Relaxed point defects in ZnAlAsSe (R3m)

Each is one defect in a periodic cell, named by the atoms that it adds and removes. Nearby atoms may have rearranged, and its site needn't be the most stable one. Unless it was free, the lattice is the bulk crystal's, which may come from another functional.

Zn in place of one Se atom (Al12As12Se11Zn13, charge -3, atomic moments summing to 0.5 μB), loosely relaxed in r2SCAN:
48
Lattice="-8.0209 2.3154 -6.5429 -2.0052 -8.104 -6.5429 -10.0261 1.1577 6.5429" pbc="T T T"
Al -10.044 -3.472 -9.833
As -12.064 -4.586 -9.08
As -8.024 -4.634 -9.128
Zn -8.771 -5.047 -6.826
Zn -11.448 -4.477 -6.714
Zn -15.902 -4.688 -6.489
Zn -4.087 -4.655 -6.529
Zn -9.988 -1.19 -6.514
Zn -6.067 -1.219 -6.531
Zn -8.075 2.278 -6.405
Se -6.139 -5.733 -5.719
Se -8.03 -2.448 -5.717
Se -16.028 -2.313 -5.671
Se -13.915 -5.751 -5.588
Se -12.042 -2.269 -5.634
Se -10.084 1.125 -5.592
Zn -10.338 -5.972 -5.327
Al -6.055 -5.787 -3.3
Al -8.038 -2.35 -3.298
Al -6.022 1.141 -3.291
Al -14.014 -5.809 -3.181
Al -16.031 -2.31 -3.241
Al -12.005 -2.317 -3.192
Al -4.015 -2.319 -3.198
Al -14.026 1.182 -3.193
Al -10.028 1.157 -3.159
Al -10.075 -5.814 -3.055
As -6.024 -3.479 -2.451
As -7.998 -0.049 -2.539
As -14.035 -3.466 -2.425
As -2.004 -3.484 -2.422
As -16.034 -0.003 -2.426
As -12.033 0 -2.364
As -4.02 0.006 -2.421
As -7.992 -6.946 -2.348
As -10.011 -3.446 -2.346
Zn -7.599 0.423 -0.173
Zn -5.989 -3.462 -0.009
Zn -4.024 0.045 0.03
Zn -10 -3.334 0.056
Zn -11.948 0.048 0.08
Se -12.038 -4.596 0.839
Se -16.009 2.286 0.839
Se -14.022 -1.153 0.905
Se -5.984 -1.196 0.908
Se -9.935 -1.078 0.951
Al -10.031 -1.128 3.36
As -10.077 1.128 4.304

Zn in place of one As atom (Al12As11Se12Zn13, charge +1), relaxed in r2SCAN:
48
Lattice="-8.0209 2.3154 -6.5429 -2.0052 -8.104 -6.5429 -10.0261 1.1577 6.5429" pbc="T T T"
Al -10.171 -3.329 -9.547
As -12.163 -4.58 -8.996
Zn -8.169 -4.598 -9.007
Zn -16.032 -4.685 -6.674
Zn -12.134 -4.592 -6.584
Zn -10.087 -1.055 -6.564
Zn -8.172 -4.492 -6.225
Se -6.109 -5.743 -5.782
Se -14.062 -5.825 -5.671
Se -10.118 -5.763 -5.67
Se -16.048 -2.396 -5.738
Se -12.043 -2.296 -5.673
Se -8.055 -2.178 -5.656
Se -10.047 1.234 -5.652
Al -6.123 -5.782 -3.3
Al -15.877 -2.566 -3.342
Al -4.041 -2.326 -3.267
Al -14.062 1.046 -3.272
Al -5.735 1.181 -3.347
Al -13.952 -5.89 -3.238
Al -10.019 -5.752 -3.203
Al -11.989 -2.31 -3.238
Al -7.989 -2.178 -3.189
Al -10.016 1.222 -3.227
As -8.061 -7.034 -2.541
As -6.046 -3.475 -2.501
As -16.082 -0.221 -2.515
As -3.919 -0.065 -2.451
As -12.006 -0.005 -2.461
As -7.916 0.202 -2.471
As -13.908 -3.59 -2.422
As -9.984 -3.417 -2.431
As -2.035 -3.338 -2.425
Zn -6.017 -3.5 -0.082
Zn -15.998 -0.056 -0.106
Zn -7.996 0.016 -0.058
Zn -12.017 -6.91 0.007
Zn -13.982 -3.512 0.007
Zn -10.058 -3.475 0.002
Zn -12.014 -0.022 -0.039
Zn -4.05 -0.009 -0.039
Se -14.025 -1.192 0.849
Se -6.036 -1.201 0.838
Se -16.011 2.269 0.788
Se -9.997 -1.149 0.858
Se -11.995 -4.648 1.021
Al -9.991 -1.193 3.301
As -9.95 1.117 4.122

Zn in place of one As atom (Al12As11Se12Zn13, charge +3), relaxed in r2SCAN:
48
Lattice="-8.0209 2.3154 -6.5429 -2.0052 -8.104 -6.5429 -10.0261 1.1577 6.5429" pbc="T T T"
Al -10.299 -3.314 -9.836
As -12.024 -4.688 -8.936
Zn -15.943 -4.657 -6.608
Zn -12.025 -4.603 -6.519
Zn -10.08 -1.169 -6.536
Zn -8.006 -4.621 -5.886
Se -14.01 -5.796 -5.651
Se -16.048 -2.32 -5.695
Se -10.055 1.144 -5.66
Se -10.045 -5.801 -5.634
Se -5.965 -5.823 -5.643
Se -12.053 -2.32 -5.643
Se -8.026 -2.254 -5.642
Zn -18.057 -3.475 -4.033
Al -15.828 -2.189 -3.288
Al -6.019 0.833 -3.295
Al -14.029 -5.809 -3.233
Al -10.033 -5.79 -3.172
Al -5.998 -5.801 -3.177
Al -12.033 -2.303 -3.21
Al -8.025 -2.293 -3.176
Al -4.02 -2.321 -3.191
Al -10.071 1.134 -3.242
Al -14.027 1.152 -3.208
As -8.016 -6.956 -2.459
As -10.034 -3.462 -2.454
As -6.021 -3.475 -2.45
As -14.03 -3.513 -2.414
As -1.996 -3.441 -2.406
As -16.074 0.031 -2.415
As -12.047 -0.008 -2.424
As -8.071 0.035 -2.391
As -3.979 -0.007 -2.409
Zn -10.001 -3.376 -0.058
Zn -5.943 -3.429 -0.055
Zn -14.08 -3.392 -0.016
Zn -15.994 -0.079 -0.019
Zn -12.01 0.014 -0.019
Zn -7.993 -0.014 0.026
Zn -4.05 -0.04 0.003
Zn -0.078 -0.046 -0.05
Se -11.998 -4.644 0.863
Se -6.029 -1.173 0.902
Se -14.008 -1.14 0.916
Se -10.022 -1.13 0.892
Se -16.034 2.352 0.865
Al -10.043 -1.137 3.31
As -10.032 1.157 4.104

Zn in place of one As atom (Al12As11Se12Zn13, charge -1), relaxed in r2SCAN:
48
Lattice="-8.0209 2.3154 -6.5429 -2.0052 -8.104 -6.5429 -10.0261 1.1577 6.5429" pbc="T T T"
Zn -9.993 -5.773 -13.004
Al -9.864 -3.286 -9.674
As -11.926 -4.576 -8.974
Zn -8.07 -4.653 -8.874
Zn -8.237 -4.766 -6.568
Zn -16.057 -4.703 -6.588
Zn -12.026 -4.632 -6.561
Zn -6.062 -1.194 -6.61
Zn -9.994 -1.138 -6.528
Se -16.039 -2.315 -5.867
Se -12.032 -2.304 -5.663
Se -14.033 -5.798 -5.639
Se -6.058 -5.792 -5.639
Se -8.045 -2.356 -5.642
Se -10.008 1.165 -5.595
Se -10.14 -5.862 -5.522
Al -16.248 -2.438 -3.49
Al -4.026 -2.323 -3.258
Al -13.991 -5.793 -3.184
Al -5.965 -5.822 -3.218
Al -12.093 -2.306 -3.223
Al -8.022 -2.254 -3.219
Al -14.06 1.098 -3.224
Al -9.959 1.195 -3.165
Al -10.009 -5.779 -3.118
Al -5.77 1.212 -3.128
As -7.989 -7.003 -2.459
As -6.02 -3.477 -2.493
As -14.151 -3.448 -2.499
As -10.058 -3.418 -2.46
As -16.077 -0.115 -2.5
As -2.022 -3.334 -2.405
As -3.898 -0.082 -2.403
As -12.004 0.015 -2.437
As -7.918 0.064 -2.431
Zn -14.092 -3.487 -0.065
Zn -5.959 -3.45 -0.089
Zn -10.098 -3.459 -0.045
Zn -12.027 -0.001 -0.014
Zn -8.015 -0.009 -0.017
Zn -3.974 0.015 0.017
Se -12.072 -4.584 0.914
Se -14.05 -1.161 0.852
Se -10.031 -1.158 0.904
Se -6.001 -1.175 0.878
Se -16.017 2.26 0.915
Al -10.006 -1.118 3.359
As -9.991 1.177 4.2

Zn in place of one As atom (Al12As11Se12Zn13, charge -3), relaxed in r2SCAN:
48
Lattice="-8.0209 2.3154 -6.5429 -2.0052 -8.104 -6.5429 -10.0261 1.1577 6.5429" pbc="T T T"
Al -9.897 -3.651 -9.715
As -12.063 -4.633 -8.976
Zn -7.931 -4.576 -9.001
Zn -8.06 -4.652 -6.737
Zn -12.025 -4.658 -6.568
Zn -16.095 -4.617 -6.564
Zn -9.958 -1.173 -6.614
Se -14.071 -5.79 -5.667
Se -15.985 -2.281 -5.732
Se -11.998 -2.316 -5.677
Se -10.041 1.148 -5.655
Se -10.072 -5.809 -5.589
Se -5.997 -5.777 -5.62
Se -7.999 -2.303 -5.619
Al -14.103 -5.772 -3.205
Al -10.1 -5.829 -3.188
Al -5.998 -5.776 -3.213
Al -16.102 -2.348 -3.237
Al -11.991 -2.33 -3.232
Al -8.005 -2.304 -3.214
Al -3.934 -2.269 -3.208
Al -14.032 1.204 -3.234
Al -10.028 1.159 -3.197
Al -6.109 1.363 -3.173
As -8.028 -6.907 -2.453
As -2.013 -3.556 -2.486
As -9.998 -3.497 -2.453
As -13.994 -3.435 -2.51
As -5.965 -3.441 -2.479
As -15.989 0.02 -2.512
As -12.039 0 -2.466
As -4.089 0.039 -2.488
As -8.04 -0.023 -2.435
Zn -14.041 -3.484 -0.09
Zn -5.977 -3.454 -0.07
Zn -16.047 -0.007 -0.092
Zn -3.988 0.061 -0.072
Zn -10.04 -3.523 -0.021
Zn -12.038 -0.009 -0.037
Zn -8.042 0.027 -0.027
Se -12.075 -4.63 0.841
Se -16.06 2.269 0.843
Se -14.033 -1.16 0.861
Se -10.04 -1.185 0.88
Se -6.004 -1.129 0.863
Al -10.047 -1.219 3.342
As -10.102 1.117 4.102
Zn -10.017 1.157 6.526

Zn in place of one As atom (Al12As11Se12Zn13, charge +2, atomic moments summing to 0.4 μB), relaxed in r2SCAN:
48
Lattice="-8.0209 2.3154 -6.5429 -2.0052 -8.104 -6.5429 -10.0261 1.1577 6.5429" pbc="T T T"
Al -10.178 -3.29 -9.815
Zn -8.141 -4.696 -9.096
As -12.014 -4.652 -8.992
Zn -16.015 -4.67 -6.594
Zn -12.054 -4.603 -6.579
Zn -10.085 -1.142 -6.58
Zn -8.012 -4.63 -6.052
Se -14.027 -5.799 -5.686
Se -10.054 -5.803 -5.689
Se -5.982 -5.832 -5.698
Se -16.086 -2.337 -5.709
Se -12.061 -2.313 -5.684
Se -8.036 -2.269 -5.7
Se -10.022 1.156 -5.68
Al -15.791 -2.166 -3.354
Al -14.016 -5.821 -3.263
Al -12.032 -2.301 -3.252
Al -5.938 0.938 -3.269
Al -14.027 1.154 -3.252
Al -10.036 1.153 -3.259
Al -10.016 -5.78 -3.209
Al -6.008 -5.8 -3.223
Al -8.028 -2.302 -3.225
Al -4.034 -2.327 -3.247
As -8.016 -6.964 -2.468
As -10.04 -3.456 -2.468
As -6.033 -3.482 -2.482
As -12.037 0 -2.464
As -14.034 -3.515 -2.44
As -2.018 -3.383 -2.444
As -3.942 -0.053 -2.444
As -16.077 0.029 -2.437
As -8.034 0.025 -2.446
Zn -6.022 -3.475 -0.067
Zn -10.053 -3.431 -0.051
Zn -14.016 -3.443 -0.02
Zn -4.023 -0.067 -0.037
Zn -15.998 0.001 -0.017
Zn -12.024 0.003 -0.048
Zn -8.013 -0.034 -0.031
Se -12.019 -4.635 0.868
Se -14.027 -1.157 0.864
Se -6.03 -1.183 0.859
Se -10.034 -1.145 0.859
Se -16.034 2.33 0.869
Al -10.045 -1.118 3.282
As -10.007 1.172 4.093
Zn -10.03 1.151 6.51

Al in place of one Se atom (Al13As12Se11Zn12, charge +3), loosely relaxed in r2SCAN:
48
Lattice="-8.0209 2.3154 -6.5429 -2.0052 -8.104 -6.5429 -10.0261 1.1577 6.5429" pbc="T T T"
Al -10.022 -3.444 -9.769
As -12.002 -4.625 -9.016
As -8.045 -4.644 -9.03
Zn -12.225 -4.593 -6.661
Zn -7.842 -4.601 -6.673
Zn -16.046 -4.659 -6.552
Zn -10.017 -1.012 -6.621
Zn -4.02 -4.627 -6.549
Se -16.06 -2.348 -5.662
Se -14.034 -5.807 -5.637
Se -6.036 -5.809 -5.641
Se -11.969 -2.308 -5.601
Se -8.077 -2.322 -5.618
Se -10.021 1.205 -5.637
Al -10.023 -4.002 -5.076
Al -14.049 -5.768 -3.197
Al -6.011 -5.785 -3.211
Al -16.05 -2.33 -3.206
Al -7.945 -2.272 -3.153
Al -3.998 -2.298 -3.208
Al -14.066 1.12 -3.194
Al -5.978 1.139 -3.211
Al -10.049 1.158 -3.205
Al -12.111 -2.264 -3.128
Al -10.023 -5.834 -2.927
As -7.985 -6.977 -2.452
As -1.999 -3.459 -2.46
As -14.06 -3.476 -2.415
As -5.98 -3.487 -2.43
As -10.022 -3.429 -2.445
As -16.059 -0.025 -2.444
As -12.036 0.031 -2.411
As -8.015 0.047 -2.448
As -3.993 -0.001 -2.435
Zn -7.982 -0.447 -0.142
Zn -15.91 0.057 -0.062
Zn -12.015 -6.946 -0.009
Zn -6.113 -3.458 -0.041
Zn -12.061 -0.007 -0.006
Zn -3.993 0.004 -0.036
Zn -10.047 -3.48 0.119
Se -12.049 -4.637 0.874
Se -14.044 -1.175 0.902
Se -5.962 -1.193 0.918
Se -10.04 -1.139 0.892
Se -16.05 2.3 0.89
Al -10.015 -1.167 3.342
As -10.055 1.149 4.096

Al in place of one Se atom (Al13As12Se11Zn12, charge +5), relaxed in r2SCAN:
48
Lattice="-8.0209 2.3154 -6.5429 -2.0052 -8.104 -6.5429 -10.0261 1.1577 6.5429" pbc="T T T"
Al -10.023 -3.288 -9.805
As -12.017 -4.634 -8.963
As -8.033 -4.635 -8.934
Al -10.021 -5.785 -8.304
Zn -12.502 -4.377 -6.579
Zn -7.531 -4.354 -6.558
Zn -16.033 -4.65 -6.459
Zn -10.057 -1.146 -6.517
Zn -8.036 2.297 -6.49
Zn -14.045 -1.167 -6.425
Se -14.06 -5.842 -5.577
Se -5.952 -5.836 -5.569
Se -16.063 -2.334 -5.59
Se -12.019 -2.294 -5.567
Se -8.031 -2.242 -5.572
Se -10.038 1.149 -5.628
Al -10.188 1.069 -3.262
Al -5.854 1.071 -3.262
Al -6.173 -5.671 -3.177
Al -7.997 -2.513 -3.179
Al -3.988 -2.3 -3.184
Al -15.872 -2.217 -3.206
Al -14.017 -5.773 -3.139
Al -12.088 -2.34 -3.134
Al -14.085 1.122 -3.137
Al -10.017 -5.782 -2.641
As -7.986 -6.994 -2.351
As -1.995 -3.405 -2.364
As -12.093 -0.035 -2.369
As -8.019 0.015 -2.422
As -3.948 -0.022 -2.362
As -14.048 -3.503 -2.334
As -10.049 -3.418 -2.347
As -5.962 -3.443 -2.303
As -16.072 0.006 -2.337
Zn -8.036 -0.53 -0.035
Zn -12.07 -0.019 0.024
Zn -4.012 -0.031 0.028
Zn -10.028 -3.457 0.089
Zn -13.978 -3.44 0.07
Zn -15.979 0.015 0.067
Se -12.017 -4.649 0.912
Se -16.048 2.321 0.911
Se -14.037 -1.164 0.955
Se -5.99 -1.16 0.972
Se -10.086 -1.148 0.963
Al -10.004 -1.148 3.402
As -10.041 1.149 4.172

Al in place of one Se atom (Al13As12Se11Zn12, charge -1), relaxed in r2SCAN:
48
Lattice="-8.0209 2.3154 -6.5429 -2.0052 -8.104 -6.5429 -10.0261 1.1577 6.5429" pbc="T T T"
Al -10.07 -3.486 -9.758
As -7.994 -4.614 -9.163
As -12.066 -4.615 -8.913
Zn -8.118 -4.683 -6.777
Zn -16.008 -4.657 -6.567
Zn -9.98 -1.13 -6.532
Zn -11.885 -4.424 -6.421
Zn -8.032 2.307 -6.446
Al -9.986 -5.773 -5.713
Se -6.038 -5.758 -5.686
Se -16.023 -2.307 -5.725
Se -8.006 -2.35 -5.686
Se -13.984 -5.745 -5.635
Se -12.045 -2.161 -5.611
Se -10.023 1.161 -5.557
Al -16.018 -2.302 -3.299
Al -10.235 -5.908 -3.207
Al -14.073 -5.795 -3.203
Al -6.055 -5.808 -3.237
Al -12.029 -2.303 -3.176
Al -8.058 -2.34 -3.237
Al -4.022 -2.322 -3.204
Al -6.048 1.126 -3.213
Al -14.025 1.153 -3.179
Al -10.028 1.157 -3.109
As -8.081 -6.939 -2.453
As -10.05 -3.529 -2.452
As -6.033 -3.483 -2.478
As -14.048 -3.468 -2.449
As -2.025 -3.493 -2.419
As -16.042 -0.014 -2.448
As -12.033 -0.001 -2.359
As -8.024 -0.038 -2.371
As -4.036 -0.007 -2.418
Zn -6.013 -3.476 -0.076
Zn -14.054 -3.462 -0.025
Zn -10.031 -3.439 -0.024
Zn -16.039 -0.022 -0.022
Zn -3.966 0.025 0.011
Zn -11.967 0.029 0.054
Zn -7.777 0.014 0.122
Se -12.053 -4.605 0.884
Se -5.891 -1.252 0.929
Se -14.011 -1.145 0.9
Se -9.959 -1.144 0.91
Se -16.028 2.283 0.886
Al -10.05 -1.187 3.342
As -10.157 1.082 4.237

Al in place of one Se atom (Al13As12Se11Zn12, charge -3), loosely relaxed in r2SCAN:
48
Lattice="-8.0209 2.3154 -6.5429 -2.0052 -8.104 -6.5429 -10.0261 1.1577 6.5429" pbc="T T T"
Al -10.036 -3.481 -9.729
As -12.076 -4.598 -9.01
As -7.969 -4.564 -9.017
Zn -8.1 -4.616 -6.554
Zn -11.906 -4.848 -6.548
Zn -15.993 -4.58 -6.503
Zn -10.035 -1.196 -6.524
Zn -8.106 2.295 -6.468
Se -5.948 -5.721 -5.698
Se -12.023 -2.361 -5.662
Se -15.97 -2.24 -5.673
Se -7.947 -2.226 -5.694
Se -14.094 -5.798 -5.598
Al -9.939 -5.697 -5.601
Se -10.121 1.138 -5.636
Al -6.029 -5.763 -3.257
Al -14.031 -5.788 -3.177
Al -10.045 -5.765 -3.195
Al -16.017 -2.269 -3.247
Al -11.987 -2.311 -3.232
Al -8.03 -2.285 -3.249
Al -4.027 -2.293 -3.199
Al -14.032 1.239 -3.231
Al -10.04 1.181 -3.199
Al -6.055 1.206 -3.179
As -8.041 -0.001 -2.457
As -7.999 -6.902 -2.354
As -2.019 -3.462 -2.418
As -14.014 -3.444 -2.441
As -6.021 -3.446 -2.436
As -12.05 0.016 -2.43
As -4.035 0.031 -2.421
As -16.029 0.053 -2.44
As -10.001 -3.423 -2.349
Zn -13.976 -3.464 -0.01
Zn -9.991 -3.404 0.043
Zn -5.878 -3.366 0.025
Zn -12.026 0.02 0.004
Zn -16.015 0.106 -0.011
Zn -4.08 0.06 0.015
Zn -8.15 0.268 0.013
Se -11.998 -4.627 0.913
Se -14.045 -1.132 0.897
Se -6.074 -1.088 0.883
Se -16.044 2.399 0.919
Se -10.074 -1.153 0.953
Al -10.049 -1.105 3.373
As -10.05 1.177 4.226

Al in place of one Se atom (Al13As12Se11Zn12, charge +2, atomic moments summing to 0.4 μB), relaxed in r2SCAN:
48
Lattice="-8.0209 2.3154 -6.5429 -2.0052 -8.104 -6.5429 -10.0261 1.1577 6.5429" pbc="T T T"
Al -10.042 -3.446 -9.749
As -8.039 -4.652 -9.042
As -12.009 -4.607 -8.961
Zn -7.652 -4.622 -6.716
Zn -12.046 -4.488 -6.562
Zn -10.134 -1.075 -6.592
Zn -15.995 -4.661 -6.465
Se -16.092 -2.315 -5.673
Se -13.956 -5.763 -5.621
Se -5.946 -5.83 -5.598
Se -8.173 -2.408 -5.645
Se -12.152 -2.152 -5.64
Se -10.012 1.179 -5.636
Al -9.935 -4.419 -5.165
Al -14.008 -5.768 -3.194
Al -16.05 -2.32 -3.228
Al -12.12 -2.256 -3.208
Al -8.024 -2.301 -3.186
Al -4.027 -2.295 -3.206
Al -14.059 1.139 -3.18
Al -5.985 1.122 -3.209
Al -10.062 1.193 -3.199
Al -6.001 -5.767 -3.15
Al -9.918 -5.901 -2.995
As -10.075 -3.464 -2.503
As -2.023 -3.455 -2.452
As -8.037 0.034 -2.474
As -14.061 -3.464 -2.418
As -6.032 -3.444 -2.425
As -16.07 -0.016 -2.448
As -12.038 0.028 -2.416
As -3.978 0.009 -2.432
As -7.922 -7.004 -2.336
Zn -8.05 -0.355 -0.144
Zn -15.967 0.025 -0.058
Zn -13.998 -3.455 -0.007
Zn -10.071 -3.489 0.023
Zn -6.133 -3.366 -0.015
Zn -3.979 -0.012 -0.027
Zn -12.064 0.058 -0.009
Zn -18.025 3.463 -0.01
Se -12.035 -4.646 0.887
Se -14.051 -1.151 0.898
Se -10.077 -1.152 0.884
Se -6.03 -1.07 0.926
Se -16.044 2.279 0.898
Al -10.04 -1.162 3.34
As -10.006 1.151 4.101

Al in place of one Se atom (Al13As12Se11Zn12, charge +4, atomic moments summing to 0.4 μB), relaxed in r2SCAN:
48
Lattice="-8.0209 2.3154 -6.5429 -2.0052 -8.104 -6.5429 -10.0261 1.1577 6.5429" pbc="T T T"
Al -10.021 -3.341 -9.799
As -11.989 -4.646 -8.987
As -8.056 -4.65 -8.962
Al -10.016 -5.784 -7.828
Zn -12.392 -4.425 -6.586
Zn -7.67 -4.426 -6.556
Zn -16.029 -4.641 -6.471
Zn -3.991 -4.606 -6.483
Zn -5.976 -1.16 -6.482
Zn -10.041 -1.147 -6.527
Zn -8.025 2.311 -6.502
Zn -14.05 -1.167 -6.445
Se -14.041 -5.83 -5.597
Se -5.992 -5.831 -5.577
Se -16.059 -2.331 -5.588
Se -12.018 -2.295 -5.583
Se -8.041 -2.271 -5.575
Se -10.028 1.156 -5.642
Al -10.135 1.096 -3.258
Al -5.899 1.099 -3.256
Al -14.027 -5.768 -3.153
Al -6.111 -5.705 -3.161
Al -7.996 -2.44 -3.159
Al -15.943 -2.259 -3.181
Al -3.992 -2.305 -3.181
Al -12.081 -2.331 -3.147
Al -14.075 1.121 -3.145
Al -10.016 -5.783 -2.687
As -7.982 -6.988 -2.367
As -10.042 -3.419 -2.366
As -1.994 -3.428 -2.382
As -12.066 -0.02 -2.387
As -8.013 0.045 -2.442
As -3.967 -0.013 -2.383
As -14.05 -3.49 -2.35
As -5.975 -3.45 -2.322
As -16.064 -0.005 -2.349
Zn -8.02 -0.421 -0.041
Zn -12.062 -0.018 0.013
Zn -4.01 -0.025 0.016
Zn -10.019 -3.459 0.073
Se -12.027 -4.634 0.901
Se -14.036 -1.163 0.948
Se -10.064 -1.141 0.946
Se -16.045 2.315 0.902
Se -5.991 -1.159 0.963
Al -10.003 -1.16 3.389
As -10.045 1.147 4.153

Al in place of one Se atom (Al13As12Se11Zn12, charge -2, atomic moments summing to 0.5 μB), relaxed in r2SCAN:
48
Lattice="-8.0209 2.3154 -6.5429 -2.0052 -8.104 -6.5429 -10.0261 1.1577 6.5429" pbc="T T T"
Al -10.061 -3.494 -9.749
As -7.99 -4.612 -9.108
As -12.078 -4.611 -8.963
Zn -8.142 -4.693 -6.692
Zn -15.994 -4.663 -6.539
Zn -11.877 -4.553 -6.477
Zn -10.012 -1.161 -6.533
Zn -8.067 2.292 -6.46
Al -10 -5.783 -5.671
Se -6.015 -5.759 -5.701
Se -16.01 -2.306 -5.702
Se -7.996 -2.323 -5.702
Se -14.014 -5.769 -5.617
Se -12.054 -2.238 -5.635
Se -10.061 1.14 -5.582
Al -6.047 -5.808 -3.259
Al -16.021 -2.304 -3.276
Al -8.054 -2.332 -3.259
Al -14.045 -5.805 -3.191
Al -10.132 -5.85 -3.22
Al -12.009 -2.313 -3.198
Al -4.025 -2.324 -3.206
Al -6.049 1.139 -3.206
Al -14.024 1.177 -3.197
Al -10.026 1.157 -3.133
As -6.034 -3.483 -2.473
As -8.041 -6.939 -2.403
As -14.033 -3.467 -2.446
As -10.031 -3.495 -2.405
As -2.019 -3.487 -2.423
As -8.025 -0.05 -2.422
As -16.034 0 -2.445
As -12.038 -0.003 -2.381
As -4.029 -0.006 -2.423
Zn -5.993 -3.455 -0.053
Zn -14.031 -3.478 -0.017
Zn -10.02 -3.436 0.001
Zn -16.037 0.004 -0.016
Zn -11.974 0.024 0.04
Zn -4.007 0.02 0.01
Zn -7.884 0.081 0.063
Se -12.033 -4.624 0.894
Se -14.02 -1.152 0.894
Se -9.996 -1.165 0.925
Se -5.96 -1.212 0.909
Se -16.039 2.31 0.894
Al -10.043 -1.157 3.352
As -10.093 1.12 4.229

Al in place of one Zn atom (Al13As12Se12Zn11, charge +1), relaxed in r2SCAN:
48
Lattice="-8.0209 2.3154 -6.5429 -2.0052 -8.104 -6.5429 -10.0261 1.1577 6.5429" pbc="T T T"
Al -10.03 -5.79 -13.056
Al -10.034 -3.495 -9.719
As -12.039 -4.63 -8.964
As -8.019 -4.629 -8.966
Zn -16.003 -4.6 -6.562
Zn -4.053 -4.609 -6.571
Zn -10.014 -1.195 -6.581
Zn -6.023 -1.194 -6.567
Zn -12.026 -4.622 -6.539
Zn -8.031 -4.642 -6.542
Se -10.005 1.175 -5.671
Se -14.038 -5.793 -5.638
Se -10.039 -5.797 -5.631
Se -6.02 -5.788 -5.643
Se -16.035 -2.312 -5.642
Se -12.024 -2.305 -5.648
Se -8.026 -2.323 -5.647
Al -14.061 -5.773 -3.202
Al -10.011 -5.779 -3.194
Al -6.021 -5.787 -3.2
Al -16.046 -2.315 -3.203
Al -12.03 -2.31 -3.209
Al -8.024 -2.321 -3.203
Al -4.027 -2.324 -3.211
Al -14.032 1.157 -3.209
Al -10.019 1.163 -3.177
Al -6.04 1.164 -3.176
As -2.013 -3.479 -2.454
As -4.02 -0.001 -2.456
As -8.019 -6.95 -2.431
As -14.035 -3.465 -2.438
As -10.03 -3.468 -2.431
As -6.021 -3.475 -2.43
As -16.035 0.001 -2.435
As -12.025 0.004 -2.441
As -8.026 -0.007 -2.423
Zn -9.988 -3.467 -0.018
Zn -6.002 -3.466 -0.012
Zn -12.021 0.003 -0.017
Zn -8.015 -0.002 0
Zn -4.044 0.034 -0.04
Se -12.04 -4.666 0.88
Se -14.035 -1.152 0.892
Se -10.031 -1.162 0.902
Se -6.006 -1.155 0.894
Se -16.074 2.334 0.881
Al -10.027 -1.187 3.339
As -10.031 1.154 4.139

Se in place of one As atom (Al24As23Se25Zn24, charge +1), relaxed in r2SCAN:
96
Lattice="12.0313 6.9463 0 12.0313 -6.9463 0 -4.0104 4.6309 -13.0858" pbc="T T T"
Se 4.014 0.02 -12.182
Se 8.035 -0.006 -12.189
Se 12.038 0.003 -12.188
Se -2.005 3.471 -12.182
Se 2.019 3.47 -12.186
Se 6.003 3.466 -12.185
Se 10.023 3.472 -12.182
Se 14.035 3.48 -12.186
Se 18.051 3.48 -12.185
Se 8.022 6.949 -12.182
Se 12.026 6.941 -12.189
Se 4.013 6.959 -12.188
Al 4.013 -0.081 -9.773
Al 8.031 -0.003 -9.758
Al 12.027 0.002 -9.752
Al 1.934 3.518 -9.775
Al 6.082 3.513 -9.774
Al 14.038 3.473 -9.751
Al 18.046 3.47 -9.75
Al 12.021 6.939 -9.759
Al 4.011 6.958 -9.757
Al -2.007 3.477 -9.747
Al 10.029 3.475 -9.748
Al 8.022 6.949 -9.748
As 6.028 -1.151 -8.96
As 10.03 -1.158 -8.97
As 0.006 2.303 -8.963
Se 4.008 2.315 -8.97
As 8.019 2.307 -8.962
As 12.035 2.315 -8.971
As 16.043 2.317 -8.971
As 2.016 5.794 -8.961
As 6.006 5.79 -8.96
As 10.024 5.786 -8.971
As 14.03 5.798 -8.959
As 8.022 9.263 -8.968
Zn 6.015 -1.182 -6.534
Zn 10.027 -1.153 -6.547
Zn 14.014 -1.15 -6.534
Zn -0.013 2.333 -6.537
Zn 8.046 2.337 -6.535
Zn 12.035 2.321 -6.547
Zn 16.046 2.31 -6.546
Zn 20.049 2.312 -6.544
Zn 6.036 5.798 -6.533
Zn 10.04 5.795 -6.548
Zn 14.035 5.764 -6.533
Zn 4.011 2.311 -6.397
Se 1.995 1.15 -5.651
Se 6.033 1.152 -5.655
Se 4.009 4.642 -5.654
Se 8.026 -2.317 -5.641
Se 12.024 -2.311 -5.634
Se 10.031 1.161 -5.64
Se 14.036 1.159 -5.641
Se 18.047 1.157 -5.636
Se 8.034 4.643 -5.637
Se 12.03 4.629 -5.637
Se 16.041 4.623 -5.636
Se 10.027 8.108 -5.641
Al 8.019 -2.314 -3.2
Al 12.031 -2.313 -3.192
Al 16.041 -2.317 -3.194
Al 2.009 1.158 -3.19
Al 6.013 1.162 -3.194
Al 10.027 1.164 -3.198
Al 14.032 1.157 -3.198
Al 18.046 1.154 -3.194
Al 22.059 1.159 -3.199
Al 8.024 4.636 -3.194
Al 12.033 4.63 -3.196
Al 16.039 4.629 -3.194
As 10.027 -3.473 -2.432
As 14.04 -3.474 -2.431
As 4.015 -0.001 -2.426
As 8.021 0.003 -2.438
As 12.028 0 -2.424
As 16.04 -0.004 -2.435
As 20.056 0.004 -2.425
As 6.018 3.475 -2.433
As 10.028 3.476 -2.428
As 14.037 3.47 -2.43
As 18.049 3.471 -2.433
As 12.036 6.946 -2.436
Zn 10.055 -3.487 -0.018
Zn 14.045 -3.467 -0.012
Zn 4 0.005 -0.005
Zn 8.023 0.03 -0.022
Zn 12.042 0.008 -0.006
Zn 16.033 -0.008 -0.014
Zn 20.054 -0.003 -0.006
Zn 6.019 3.48 -0.014
Zn 10.032 3.48 -0.009
Zn 14.035 3.477 -0.012
Zn 18.034 3.465 -0.018
Zn 12.039 6.941 -0.018
